Relaxed surfaces of Fe5AuPt4 (P4/m)

Miller indices refer to the conventional cell with roughly a = 6.1 Å, c = 3.8 Å. A slab's termination, or an adsorbate's site, needn't be the most stable one. Unless it was free, the lattice is the bulk crystal's, which may come from another functional.

A (211) slab with O added as an adsorbate (4 Au, 20 Fe, 1 O and 16 Pt atoms, net moment 69 μB), relaxed in RPBE with the first 20 atoms held:
41
Lattice="7.2668 0 0 3.2203 8.9744 0 0 0 21.0236" pbc="T T F"
Au 3.101 4.861 5.792
Fe 1.52 0.304 5.922
Fe 5.771 3.907 5.939
Fe 7.729 5.629 5.898
Pt 5.217 6.647 5.937
Fe 2.745 7.6 5.889
Pt 6.189 1.261 5.959
Fe 3.666 2.086 5.96
Pt 8.285 3.033 5.955
Pt 7.3 8.442 5.964
Fe 4.793 0.828 8.146
Pt 2.195 1.68 8.115
Pt 4.28 3.493 8.128
Pt 6.383 5.267 8.128
Au 8.494 7.056 8.111
Pt 3.314 8.871 8.134
Fe 6.876 2.569 8.174
Fe 1.71 4.334 8.179
Fe 3.842 6.168 8.165
Fe 5.858 7.94 8.153
Fe 0.57 1.418 10.32
Fe 2.709 3.247 10.322
Fe 4.803 5.005 10.344
Fe 6.895 6.76 10.349
Fe 9.035 8.61 10.334
Au 3.186 0.532 10.426
Pt 5.292 2.322 10.437
Pt 7.399 4.093 10.409
Pt 2.239 5.876 10.414
Pt 4.321 7.682 10.388
Pt 6.541 0.839 12.542
Pt 5.526 6.327 12.533
Pt 7.633 8.075 12.539
Fe 6.008 3.681 12.645
Pt 3.322 4.617 12.593
Fe 8.036 5.46 12.599
Fe 2.905 7.241 12.599
Fe 3.965 1.772 12.74
Au 1.325 2.669 12.685
Fe 4.965 8.925 12.671
O 4.514 3.272 13.764

A (211) slab with O added as an adsorbate (4 Au, 20 Fe, 1 O and 16 Pt atoms, net moment 69.1 μB), relaxed in RPBE with the first 20 atoms held:
41
Lattice="7.2668 0 0 3.2203 8.9744 0 0 0 21.0236" pbc="T T F"
Au 3.101 4.861 5.792
Fe 1.52 0.304 5.922
Fe 5.771 3.907 5.939
Fe 7.729 5.629 5.898
Pt 5.217 6.647 5.937
Fe 2.745 7.6 5.889
Pt 6.189 1.261 5.959
Fe 3.666 2.086 5.96
Pt 8.285 3.033 5.955
Pt 7.3 8.442 5.964
Fe 4.793 0.828 8.146
Pt 2.195 1.68 8.115
Pt 4.28 3.493 8.128
Pt 6.383 5.267 8.128
Au 8.494 7.056 8.111
Pt 3.314 8.871 8.134
Fe 6.876 2.569 8.174
Fe 1.71 4.334 8.179
Fe 3.842 6.168 8.165
Fe 5.858 7.94 8.153
Fe 0.567 1.405 10.332
Fe 2.693 3.248 10.301
Fe 4.813 5.012 10.329
Fe 9.054 8.62 10.346
Au 3.191 0.517 10.401
Pt 5.291 2.321 10.426
Pt 7.401 4.088 10.422
Pt 2.215 5.906 10.423
Fe 6.885 6.74 10.365
Pt 4.338 7.66 10.402
Pt 3.416 4.478 12.52
Pt 7.637 8.107 12.522
Pt 6.507 0.887 12.569
Pt 5.439 6.378 12.585
Fe 2.912 7.237 12.623
Fe 4.926 8.933 12.638
Fe 3.983 1.859 12.666
Au 1.393 2.621 12.681
Fe 5.95 3.575 12.667
Fe 8.133 5.465 12.653
O 6.632 4.998 13.734

A (211) slab with O added as an adsorbate (4 Au, 20 Fe, 1 O and 16 Pt atoms, net moment 68.8 μB), relaxed in RPBE with the first 20 atoms held:
41
Lattice="7.2668 0 0 3.2203 8.9744 0 0 0 21.0236" pbc="T T F"
Au 3.101 4.861 5.792
Fe 1.52 0.304 5.922
Fe 5.771 3.907 5.939
Fe 7.729 5.629 5.898
Pt 5.217 6.647 5.937
Fe 2.745 7.6 5.889
Pt 6.189 1.261 5.959
Fe 3.666 2.086 5.96
Pt 8.285 3.033 5.955
Pt 7.3 8.442 5.964
Fe 4.793 0.828 8.146
Pt 2.195 1.68 8.115
Pt 4.28 3.493 8.128
Pt 6.383 5.267 8.128
Au 8.494 7.056 8.111
Pt 3.314 8.871 8.134
Fe 6.876 2.569 8.174
Fe 1.71 4.334 8.179
Fe 3.842 6.168 8.165
Fe 5.858 7.94 8.153
Fe 0.571 1.415 10.334
Fe 2.697 3.226 10.311
Fe 4.823 5.02 10.332
Au 3.203 0.507 10.424
Pt 5.284 2.317 10.438
Pt 7.4 4.087 10.367
Pt 2.249 5.87 10.369
Fe 6.925 6.765 10.398
Pt 4.322 7.699 10.418
Fe 9.028 8.576 10.388
Pt 3.431 4.499 12.526
Fe 8.071 5.49 12.537
Pt 5.5 6.277 12.55
Pt 6.524 0.901 12.557
Fe 5.955 3.68 12.596
Fe 2.874 7.187 12.588
Fe 3.947 1.916 12.748
Au 1.273 2.783 12.681
Pt 7.69 8.011 12.669
Fe 4.919 8.951 12.748
O 3.218 0.492 13.76

A (211) slab (4 Au, 20 Fe and 16 Pt atoms, net moment 68.7 μB), relaxed in RPBE with the first 20 atoms held:
40
Lattice="7.2668 0 0 3.2203 8.9744 0 0 0 21.0236" pbc="T T F"
Au 3.101 4.861 5.792
Fe 1.52 0.304 5.922
Fe 5.771 3.907 5.939
Fe 7.729 5.629 5.898
Pt 5.217 6.647 5.937
Fe 2.745 7.6 5.889
Pt 6.189 1.261 5.959
Fe 3.666 2.086 5.96
Pt 8.285 3.033 5.955
Pt 7.3 8.442 5.964
Fe 4.793 0.828 8.146
Pt 2.195 1.68 8.115
Pt 4.28 3.493 8.128
Pt 6.383 5.267 8.128
Au 8.494 7.056 8.111
Pt 3.314 8.871 8.134
Fe 6.876 2.569 8.174
Fe 1.71 4.334 8.179
Fe 3.842 6.168 8.165
Fe 5.858 7.94 8.153
Fe 2.703 3.246 10.334
Fe 4.804 5.009 10.344
Au 3.188 0.522 10.415
Fe 0.57 1.408 10.353
Pt 5.299 2.31 10.397
Pt 7.401 4.085 10.4
Pt 2.22 5.898 10.411
Fe 6.887 6.748 10.374
Pt 4.323 7.68 10.39
Fe 9.045 8.613 10.365
Pt 6.475 0.919 12.584
Fe 3.967 1.943 12.637
Fe 5.919 3.657 12.593
Pt 3.404 4.536 12.565
Fe 8.028 5.482 12.575
Pt 5.502 6.304 12.564
Fe 2.903 7.263 12.61
Pt 7.609 8.1 12.556
Fe 4.898 8.935 12.64
Au 1.327 2.702 12.724
